Relaxed point defects in AlGeO3 (P-31m)

Each is one defect in a periodic cell, named by the atoms that it adds and removes. Nearby atoms may have rearranged, and its site needn't be the most stable one. Unless it was free, the lattice is the bulk crystal's, which may come from another functional.

O in place of one Ge atom (Al16Ge15O49, charge -1, atomic moments summing to 0.9 μB), loosely relaxed in r2SCAN:
80
Lattice="-4.8216 -8.3513 0 -9.6432 0 0 0 0 -11.5696" pbc="T T T"
Al -12.019 -7.037 -11.461
Al -7.228 -7.03 -11.451
Al -4.771 -5.612 -11.451
Al -9.633 -2.819 -11.492
Al -2.369 -1.463 -11.462
Al -7.21 -1.421 -11.49
O -10.394 -6.917 -10.551
O -3.278 -2.814 -10.552
O -8.059 -5.663 -10.514
O -12.838 -5.646 -10.481
O -10.345 -4.288 -10.543
O -5.536 -4.207 -10.513
O -8.029 -2.802 -10.53
O -5.581 -1.543 -10.544
O -3.167 -0.061 -10.481
O -10.601 -1.774 -10.396
O -7.624 -0.062 -10.394
O -5.741 -6.77 -10.118
Ge -11.997 -4.184 -9.885
Ge -7.206 -4.227 -9.877
Ge -4.856 -0.056 -9.884
O -5.049 -7.965 -9.592
Ge -4.897 -8.229 -7.673
Ge -9.674 -8.312 -7.505
Ge -7.259 -4.139 -7.5
Ge -2.437 -4.135 -7.503
O -8.876 -1.337 -6.969
O -6.526 -8.292 -6.906
O -4.028 -6.85 -6.905
O -8.937 -4.127 -6.859
O -6.431 -2.68 -6.859
O -11.341 -8.3 -6.842
O -8.843 -6.858 -6.848
O -11.246 -5.581 -6.837
O -6.427 -5.58 -6.828
O -4.113 -4.127 -6.848
O -1.615 -2.684 -6.844
O -4.017 -1.406 -6.837
Al -9.679 -2.717 -5.856
Al -7.28 -1.332 -5.855
Al -12.093 -6.922 -5.828
Al -7.258 -6.919 -5.819
Al -9.676 -5.522 -5.801
Al -4.852 -5.53 -5.818
Al -4.852 -2.737 -5.801
Al -2.432 -1.344 -5.829
O -12.841 -8.311 -4.793
O -7.992 -8.308 -4.791
O -10.509 -6.868 -4.761
O -5.682 -6.872 -4.763
O -8.099 -5.576 -4.772
O -3.282 -5.589 -4.789
O -10.41 -4.121 -4.782
O -5.595 -4.13 -4.772
O -8.102 -2.68 -4.808
O -3.271 -2.689 -4.762
O -5.699 -1.401 -4.781
O -0.855 -1.391 -4.794
Ge -9.665 -8.32 -4.107
Ge -4.848 -8.315 -4.081
Ge -7.265 -4.129 -4.102
Ge -2.435 -4.144 -4.108
Ge -12.037 -4.235 -1.685
Ge -7.194 -4.249 -1.653
Ge -4.783 -0.048 -1.687
Ge -9.621 -0.047 -1.569
O -11.212 -5.698 -1.059
O -11.198 -2.791 -1.061
O -3.93 -1.495 -1.061
O -6.452 -0.052 -1.061
O -8.743 -6.956 -1.046
O -4.075 -4.262 -1.046
O -8.877 -4.227 -1.048
O -6.371 -2.781 -1.048
O -8.786 -1.489 -0.959
O -13.637 -6.984 -0.851
O -6.357 -5.699 -0.943
O -1.605 -0.035 -0.851
Al -9.615 -5.62 -0.045
Al -4.795 -2.84 -0.045

O in place of one Ge atom (Al16Ge15O49, charge -3, atomic moments summing to 0.9 μB), loosely relaxed in r2SCAN:
80
Lattice="-4.8216 -8.3513 0 -9.6432 0 0 0 0 -11.5696" pbc="T T T"
Al -12.025 -6.959 -11.454
Al -7.301 -6.901 -11.406
Al -4.856 -5.542 -11.442
Al -9.607 -2.727 -11.367
Al -7.169 -1.413 -11.393
Al -2.412 -1.321 -11.389
O -8.252 -5.532 -10.658
O -5.505 -1.549 -10.655
O -10.402 -6.704 -10.646
O -10.411 -4.193 -10.625
O -5.449 -4.006 -10.641
O -3.273 -2.75 -10.627
O -8.175 -8.299 -10.517
O -3.229 -5.572 -10.509
O -7.944 -2.868 -10.503
O -12.075 -8.339 -10.277
O -6.031 -6.28 -10.266
O -1.021 -1.713 -10.299
Ge -9.995 -8.301 -9.969
Ge -7.031 -4.456 -9.961
Ge -2.387 -4.107 -9.927
O -9.579 -0.172 -9.286
Ge -7.226 -4.235 -7.554
Ge -9.668 -0.061 -7.582
Ge -4.883 -0.021 -7.56
Ge -2.417 -4.184 -7.523
O -8.832 -6.948 -6.854
O -11.245 -5.649 -6.86
O -8.901 -4.208 -6.859
O -4.094 -4.212 -6.86
O -4.019 -1.461 -6.867
O -13.665 -6.968 -6.816
O -6.412 -5.662 -6.793
O -11.23 -2.752 -6.817
O -6.426 -2.772 -6.847
O -8.839 -1.462 -6.77
O -6.521 -0.035 -6.789
O -1.671 -0.036 -6.807
Al -12.089 -6.997 -5.801
Al -7.244 -7.002 -5.806
Al -9.655 -5.601 -5.832
Al -4.836 -5.617 -5.803
Al -9.648 -2.807 -5.8
Al -4.847 -2.811 -5.832
Al -7.264 -1.425 -5.792
Al -2.428 -1.409 -5.813
O -10.502 -6.922 -4.78
O -8.091 -5.662 -4.771
O -3.255 -5.636 -4.769
O -10.392 -4.21 -4.793
O -5.564 -4.207 -4.776
O -8.081 -2.771 -4.758
O -3.272 -2.752 -4.8
O -5.675 -1.486 -4.768
O -3.177 -0.032 -4.775
O -5.674 -6.941 -4.703
O -0.863 -1.485 -4.697
O -7.991 -0.028 -4.689
Ge -7.237 -4.221 -4.1
Ge -2.415 -4.179 -4.106
Ge -4.851 -0.024 -4.105
Ge -0.022 -0.038 -4.019
Ge -9.633 -8.324 -1.704
Ge -7.236 -4.143 -1.698
Ge -2.37 -4.077 -1.7
Ge -4.83 -8.349 -1.481
O -8.777 -6.85 -1.173
O -11.254 -5.599 -1.152
O -4.066 -4.183 -1.153
O -8.939 -4.069 -1.153
O -6.391 -2.665 -1.163
O -3.901 -1.416 -1.154
O -11.301 -8.319 -1.093
O -6.397 -5.586 -1.08
O -1.536 -2.632 -1.066
O -6.454 -8.279 -0.775
O -4.019 -6.939 -0.778
O -8.786 -1.364 -0.757
Al -9.667 -5.49 -0.19
Al -4.768 -2.759 -0.187

O in place of one Ge atom (Al16Ge15O49, charge -5, atomic moments summing to 0.9 μB), loosely relaxed in r2SCAN:
80
Lattice="-4.8216 -8.3513 0 -9.6432 0 0 0 0 -11.5696" pbc="T T T"
Al -7.281 -6.957 -11.293
Al -12.046 -6.912 -11.303
Al -4.807 -5.528 -11.294
Al -9.631 -2.802 -11.317
Al -7.23 -1.416 -11.316
Al -2.464 -1.379 -11.303
O -10.365 -6.76 -10.694
O -8.256 -5.574 -10.695
O -10.336 -4.337 -10.704
O -5.517 -3.993 -10.696
O -3.436 -2.759 -10.694
O -5.548 -1.572 -10.704
O -7.966 -2.914 -10.453
O -8.214 -8.345 -10.441
O -3.138 -5.414 -10.442
O -12.024 -8.343 -10.164
O -1.234 -2.114 -10.164
O -6.058 -6.217 -10.148
Ge -10.045 -8.346 -9.96
Ge -7.05 -4.499 -9.961
Ge -2.222 -3.829 -9.963
O -4.825 -8.349 -9.282
Ge -12.046 -4.163 -7.585
Ge -7.22 -4.204 -7.58
Ge -4.843 -0.005 -7.587
Ge -0.001 -0.004 -7.639
O -8.807 -6.919 -6.887
O -11.224 -5.624 -6.89
O -8.895 -4.181 -6.887
O -4.076 -4.188 -6.887
O -6.402 -2.742 -6.888
O -3.989 -1.447 -6.89
O -13.637 -6.923 -6.81
O -6.403 -5.62 -6.828
O -11.227 -2.748 -6.838
O -8.816 -1.44 -6.814
O -6.478 -0.006 -6.838
O -1.657 -0.006 -6.81
Al -9.642 -5.575 -5.864
Al -4.822 -2.793 -5.864
Al -12.07 -6.974 -5.838
Al -7.213 -6.981 -5.827
Al -4.819 -5.599 -5.827
Al -9.644 -2.771 -5.838
Al -7.25 -1.389 -5.838
Al -2.396 -1.389 -5.839
O -10.473 -6.893 -4.818
O -5.678 -6.875 -4.769
O -12.872 -5.603 -4.789
O -8.083 -5.636 -4.811
O -10.37 -4.196 -4.816
O -5.549 -4.173 -4.811
O -8.053 -2.761 -4.794
O -3.265 -2.731 -4.818
O -5.652 -1.472 -4.816
O -0.871 -1.51 -4.787
O -7.906 -0.005 -4.787
O -3.184 -0.009 -4.79
Ge -12.036 -4.15 -4.122
Ge -7.216 -4.211 -4.12
Ge -4.859 -0.007 -4.121
Ge -9.631 -0.027 -4.046
Ge -9.72 -8.345 -1.703
Ge -7.205 -4.232 -1.7
Ge -2.386 -4.11 -1.702
Ge -4.844 -8.324 -1.357
O -8.774 -6.917 -1.202
O -11.267 -5.646 -1.202
O -4.096 -4.215 -1.203
O -8.917 -4.122 -1.208
O -6.444 -2.694 -1.209
O -3.949 -1.421 -1.202
O -11.379 -8.342 -1.059
O -1.558 -2.671 -1.059
O -6.377 -5.666 -1.046
O -6.435 -8.343 -0.498
O -4.03 -6.955 -0.5
O -8.856 -1.373 -0.534
Al -9.652 -5.56 -0.265
Al -4.832 -2.777 -0.265

Al in place of one Ge atom (Al33Ge31O96, charge -1), relaxed in r2SCAN:
160
Lattice="9.6432 8.3513 0 -9.6432 8.3513 0 0 8.3513 11.5696" pbc="T T T"
Al -0.01 2.764 0.01
Al -4.82 5.571 0.01
Al 0.006 5.563 0.006
Al 4.829 5.565 0.004
Al -7.239 6.981 0.016
Al -2.405 6.96 0.012
Al 2.416 6.957 0.006
Al 7.26 6.956 0.006
Al -7.239 9.719 0.016
Al -2.405 9.742 0.012
Al 2.416 9.745 0.006
Al 7.26 9.746 0.006
Al -4.82 11.13 0.01
Al 0.006 11.138 0.007
Al 4.828 11.136 0.004
Al -0.01 13.937 0.01
O -0.83 1.442 0.991
O 1.579 2.729 1.037
O -0.735 4.18 1.043
O -3.24 5.622 1.047
O 1.58 5.624 1.048
O -5.648 6.901 1.048
O -0.83 6.901 1.05
O 3.99 6.901 1.043
O -7.975 8.35 0.999
O 1.681 8.351 1.048
O 6.495 8.351 1.03
O -5.648 9.8 1.048
O -0.83 9.8 1.05
O 3.99 9.8 1.044
O -3.241 11.079 1.047
O 1.58 11.077 1.049
O 6.396 11.081 1.039
O -5.555 12.526 1.048
O -0.735 12.521 1.043
O 4.088 12.526 1.048
O -3.247 13.971 1.039
O 1.579 13.972 1.037
O -0.83 15.26 0.991
O -3.145 8.351 1.053
Al 0.001 16.702 1.561
Ge -2.405 4.169 1.695
Ge 2.412 4.168 1.695
Ge -4.822 8.35 1.701
Ge 0.007 8.35 1.696
Ge 4.832 8.35 1.689
Ge -2.405 12.532 1.695
Ge 2.412 12.532 1.696
Ge 0.003 16.704 4.004
Ge -4.83 8.353 4.107
Ge -0.002 8.352 4.099
Ge 4.828 8.352 4.095
Ge -7.236 12.52 4.102
Ge -2.41 12.535 4.102
Ge 2.407 12.536 4.102
Ge 7.234 12.521 4.101
O -1.577 5.624 4.749
O 0.835 6.901 4.745
O -1.677 8.352 4.747
O 3.151 8.352 4.744
O 0.835 9.803 4.745
O -1.577 11.08 4.75
O 0.737 4.174 4.758
O -3.988 6.903 4.754
O -3.988 9.802 4.754
O 5.658 9.8 4.752
O -6.398 11.078 4.762
O 3.244 11.082 4.75
O 8.068 11.081 4.764
O -4.085 12.527 4.752
O 0.737 12.53 4.758
O 5.558 12.528 4.751
O -6.398 13.973 4.75
O -1.575 13.975 4.764
O 3.245 13.978 4.762
O -3.985 15.255 4.753
O 0.827 15.272 4.818
O -1.653 16.703 4.81
O 3.15 16.703 4.771
O 0.827 18.135 4.818
Al -0.002 5.565 5.79
Al -2.413 6.958 5.789
Al 2.41 6.96 5.784
Al -2.413 9.746 5.79
Al 2.41 9.743 5.784
Al -4.825 11.137 5.795
Al -0.002 11.139 5.79
Al 4.822 11.132 5.787
Al -4.821 13.923 5.788
Al 0.004 13.935 5.801
Al 4.818 13.919 5.795
Al -2.4 15.324 5.794
Al 2.394 15.315 5.805
Al -2.4 18.082 5.794
Al 2.394 18.093 5.805
Al 0.004 19.471 5.801
O -0.837 6.906 6.819
O -3.152 8.352 6.825
O 1.668 8.352 6.814
O -0.836 9.797 6.819
O 3.98 9.799 6.826
O -3.246 11.084 6.828
O 1.574 11.074 6.827
O 6.392 11.074 6.825
O -5.559 12.534 6.831
O -0.739 12.526 6.829
O 4.085 12.521 6.831
O -8.07 13.981 6.827
O -3.251 13.981 6.825
O 6.397 13.971 6.828
O -5.663 15.256 6.826
O 3.987 15.252 6.835
O -3.159 16.704 6.84
O 3.987 18.154 6.835
O -0.739 20.88 6.829
O 1.58 13.963 6.852
O -0.848 15.238 6.877
O 1.691 16.704 6.881
O -0.848 18.168 6.876
O 1.579 19.443 6.852
Ge 0 8.351 7.484
Ge -7.23 12.539 7.492
Ge -2.412 12.536 7.479
Ge 2.414 12.516 7.491
Ge 7.231 12.518 7.478
Ge -4.827 16.703 7.484
Ge -0.003 16.703 7.474
Ge 4.819 16.703 7.485
Ge 0.005 8.351 9.883
Ge -2.412 12.539 9.88
Ge 2.413 12.513 9.895
Ge -4.81 16.702 9.884
Ge 0.004 16.702 9.877
Ge 4.835 16.702 9.89
Ge -2.412 20.865 9.879
Ge 2.412 20.891 9.895
O 0.849 9.812 10.494
O -1.578 11.093 10.512
O 3.253 11.069 10.545
O -4.084 12.534 10.536
O 0.74 12.524 10.542
O 5.559 12.518 10.536
O -6.39 13.983 10.545
O -1.57 13.982 10.538
O 3.249 13.968 10.539
O -8.794 15.24 10.494
O 5.664 15.249 10.536
O -3.974 15.254 10.54
O 0.84 15.257 10.545
O -6.477 16.701 10.522
O -1.664 16.702 10.55
O 3.158 16.702 10.541
O 7.958 16.702 10.49
O -3.975 18.15 10.54
O 0.84 18.147 10.545
O 5.664 18.155 10.537
O -1.57 19.422 10.538
O 3.249 19.436 10.539
O 0.739 20.879 10.542
O -1.578 22.311 10.513
